Relaxed crystal structures

BaYFeO4 (Pnma), relaxed in r2SCAN+U:
{"group": "Pnma", "cell": {"a": 13.164, "b": 5.701, "c": 10.267}, "sites": [["Ba", "4c", 0.0856, 0.25, 0.1041], ["Ba", "4c", 0.2881, 0.25, 0.8265], ["Y", "4c", 0.0853, 0.25, 0.4856], ["Y", "4c", 0.3569, 0.25, 0.1903], ["Fe", "4c", 0.0308, 0.25, 0.7842], ["Fe", "4c", 0.31, 0.25, 0.4769], ["O", "4c", 0.2094, 0.25, 0.3176], ["O", "4c", 0.4125, 0.25, 0.6163], ["O", "8d", 0.0064, 0.0097, 0.6404], ["O", "8d", 0.1111, 0.0012, 0.8686], ["O", "8d", 0.2179, 0.0092, 0.5576]]}

LiFeSi2O6 (P21/c), relaxed in r2SCAN+U:
{"group": "P2_1/c", "cell": {"a": 9.646, "b": 8.714, "c": 5.266, "beta": 110.05}, "sites": [["Fe", "4e", 0.2502, 0.6467, 0.2341], ["Li", "4e", 0.2489, 0.0021, 0.2346], ["Si", "4e", 0.0484, 0.3388, 0.2802], ["Si", "4e", 0.5493, 0.8383, 0.2521], ["O", "4e", 0.8679, 0.3334, 0.1655], ["O", "4e", 0.3682, 0.8352, 0.1351], ["O", "4e", 0.1168, 0.5081, 0.315], ["O", "4e", 0.6239, 0.0013, 0.3588], ["O", "4e", 0.1087, 0.2666, 0.5845], ["O", "4e", 0.6043, 0.7204, 0.5081]]}

LiFeSnO4 (Pmc21), relaxed in r2SCAN+U:
{"group": "Pmc2_1", "cell": {"a": 3.079, "b": 5.027, "c": 9.954}, "sites": [["Sn", "2a", 0, 0.761, 0.137], ["Fe", "2b", 0.5, 0.7383, 0.8542], ["Li", "2a", 0, 0.195, 0.9581], ["O", "2a", 0, 0.5619, 0.9546], ["O", "2b", 0.5, 0.9709, 0.0375], ["O", "2a", 0, 0.9736, 0.7921], ["O", "2b", 0.5, 0.5406, 0.215]]}

Li4Fe2Ti2O9 (Cmmm), relaxed in r2SCAN+U:
{"group": "Cmmm", "cell": {"a": 3.963, "b": 21.508, "c": 3.929}, "sites": [["Ti", "4i", 0, 0.0845, 0], ["Fe", "4j", 0, 0.1986, 0.5], ["Li", "4j", 0, 0.403, 0.5], ["Li", "4i", 0, 0.312, 0], ["O", "2a", 0, 0, 0], ["O", "4i", 0, 0.4068, 0], ["O", "4j", 0, 0.1002, 0.5], ["O", "4i", 0, 0.184, 0], ["O", "4j", 0, 0.2934, 0.5]]}

Li4Fe2Zr2O9 (Cmmm), relaxed in r2SCAN+U:
{"group": "Cmmm", "cell": {"a": 4.109, "b": 22.433, "c": 4.041}, "sites": [["Zr", "4i", 0, 0.0875, 0], ["Fe", "4j", 0, 0.2031, 0.5], ["Li", "4j", 0, 0.3821, 0.5], ["Li", "4i", 0, 0.3007, 0], ["O", "2a", 0, 0, 0], ["O", "4i", 0, 0.3974, 0], ["O", "4j", 0, 0.1109, 0.5], ["O", "4i", 0, 0.1939, 0], ["O", "4j", 0, 0.2924, 0.5]]}

Li3Fe3Mo2O12 (I-4m2), relaxed in r2SCAN+U:
{"group": "I-4m2", "cell": {"a": 3.869, "c": 28.566}, "sites": [["Fe", "2a", 0, 0, 0], ["Li", "2b", 0, 0, 0.5], ["Fe", "4f", 0, 0.5, 0.0836], ["Li", "4f", 0, 0.5, 0.9052], ["Mo", "4e", 0, 0, 0.324], ["O", "4f", 0, 0.5, 0.012], ["O", "4e", 0, 0, 0.0731], ["O", "4e", 0, 0, 0.4042], ["O", "4e", 0, 0, 0.2658], ["O", "4f", 0, 0.5, 0.1609], ["O", "4f", 0, 0.5, 0.8343]]}

Li10Fe5Cr7O26 (P1), relaxed in r2SCAN+U:
{"group": "P1", "cell": {"a": 5.076, "b": 5.089, "c": 22.464, "alpha": 86.43, "beta": 89.46, "gamma": 60.11}, "sites": [["Li", "1a", 0, 0, 0], ["Li", "1a", 0.0201, 0.6017, 0.2139], ["Li", "1a", 0.0551, 0.5311, 0.4495], ["Li", "1a", 0.327, 0.3434, 0.9999], ["Li", "1a", 0.357, 0.9306, 0.2139], ["Li", "1a", 0.6573, 0.6714, 0], ["Li", "1a", 0.6845, 0.2665, 0.214], ["Li", "1a", 0.733, 0.1749, 0.4485], ["Li", "1a", 0.8977, 0.8684, 0.5783], ["Li", "1a", 0.9685, 0.406, 0.7728], ["Fe", "1a", 0.0077, 0.3022, 0.1066], ["Fe", "1a", 0.3056, 0.7364, 0.7771], ["Fe", "1a", 0.3167, 0.0435, 0.8912], ["Fe", "1a", 0.6517, 0.3705, 0.8915], ["Fe", "1a", 0.9772, 0.7104, 0.8911], ["Cr", "1a", 0.032, 0.8972, 0.32], ["Cr", "1a", 0.3409, 0.6359, 0.1063], ["Cr", "1a", 0.366, 0.2326, 0.3204], ["Cr", "1a", 0.395, 0.8332, 0.5068], ["Cr", "1a", 0.6259, 0.0973, 0.7078], ["Cr", "1a", 0.6743, 0.9691, 0.1062], ["Cr", "1a", 0.7018, 0.5617, 0.3204], ["O", "1a", 0.0011, 0.6566, 0.0575], ["O", "1a", 0.0142, 0.9482, 0.1547], ["O", "1a", 0.0233, 0.2512, 0.2713], ["O", "1a", 0.0376, 0.5515, 0.3639], ["O", "1a", 0.1111, 0.1447, 0.4756], ["O", "1a", 0.2987, 0.4134, 0.8411], ["O", "1a", 0.3114, 0.807, 0.5754], ["O", "1a", 0.3213, 0.6909, 0.942], ["O", "1a", 0.324, 0.0716, 0.7339], ["O", "1a", 0.3388, 0.9814, 0.0575], ["O", "1a", 0.3518, 0.2859, 0.1547], ["O", "1a", 0.3607, 0.5763, 0.2714], ["O", "1a", 0.372, 0.8847, 0.3574], ["O", "1a", 0.416, 0.5435, 0.4747], ["O", "1a", 0.6162, 0.4092, 0.7354], ["O", "1a", 0.6309, 0.7153, 0.8417], ["O", "1a", 0.6471, 0.112, 0.6363], ["O", "1a", 0.6546, 0.0252, 0.9402], ["O", "1a", 0.6638, 0.319, 0.0575], ["O", "1a", 0.6761, 0.6241, 0.1547], ["O", "1a", 0.6966, 0.9137, 0.2713], ["O", "1a", 0.7068, 0.2132, 0.3636], ["O", "1a", 0.7236, 0.8382, 0.5014], ["O", "1a", 0.949, 0.7835, 0.7362], ["O", "1a", 0.9887, 0.3581, 0.941], ["O", "1a", 0.9964, 0.0478, 0.8414]]}

Li4Fe2Zr2O9 (P-1), relaxed in r2SCAN+U:
{"group": "P-1", "cell": {"a": 5.65, "b": 5.23, "c": 7.991, "alpha": 104.11, "beta": 97.29, "gamma": 123.42}, "sites": [["Fe", "2i", 0.6697, 0.3548, 0.0013], ["Zr", "2i", 0.4294, 0.2094, 0.3252], ["Li", "2i", 0.1028, 0.5136, 0.3126], ["Li", "2i", 0.7756, 0.9293, 0.3521], ["O", "2i", 0.0818, 0.7342, 0.1521], ["O", "2i", 0.6767, 0.1218, 0.1749], ["O", "2i", 0.4523, 0.4737, 0.1595], ["O", "2i", 0.1963, 0.3219, 0.4695], ["O", "1f", 0.5, 0, 0.5]]}

Li4Fe2Zr2O9 (Pmma), relaxed in r2SCAN+U:
{"group": "Pmma", "cell": {"a": 4.048, "b": 4.097, "c": 22.5}, "sites": [["Zr", "2e", 0.25, 0, 0.067], ["O", "2e", 0.25, 0, 0.9568], ["O", "2f", 0.25, 0.5, 0.0506], ["Li", "2f", 0.25, 0.5, 0.9635], ["O", "2e", 0.25, 0, 0.154], ["Zr", "2e", 0.25, 0, 0.2412], ["O", "2f", 0.25, 0.5, 0.2567], ["O", "2e", 0.25, 0, 0.7358], ["Li", "2f", 0.25, 0.5, 0.7282], ["Fe", "2e", 0.25, 0, 0.6435], ["Li", "2f", 0.25, 0.5, 0.3511], ["O", "2e", 0.25, 0, 0.3477], ["O", "2f", 0.25, 0.5, 0.6388], ["Fe", "2f", 0.25, 0.5, 0.5483], ["Li", "2e", 0.25, 0, 0.4493], ["O", "2e", 0.25, 0, 0.5553], ["O", "2f", 0.25, 0.5, 0.459]]}
